Relaxed crystal structures

ZnTiN2 (P3m1), relaxed in r2SCAN:
{"group": "P3m1", "cell": {"a": 3.065, "c": 5.201}, "sites": [["Zn", "1a", 0, 0, 0], ["Ti", "1b", "1/3", "2/3", 0.4513], ["N", "1a", 0, 0, 0.629], ["N", "1c", "2/3", "1/3", 0.205]]}

ZnSnN2 (P3m1), relaxed in r2SCAN:
{"group": "P3m1", "cell": {"a": 3.231, "c": 5.385}, "sites": [["Zn", "1a", 0, 0, 0], ["Sn", "1b", "1/3", "2/3", 0.4563], ["N", "1a", 0, 0, 0.6419], ["N", "1c", "2/3", "1/3", 0.199]]}

ZnSiP2 (P-4m2), relaxed in r2SCAN:
{"group": "P-4m2", "cell": {"a": 3.72, "c": 5.457}, "sites": [["Si", "1a", 0, 0, 0], ["Zn", "1c", 0.5, 0.5, 0.5], ["P", "2g", 0, 0.5, 0.242]]}
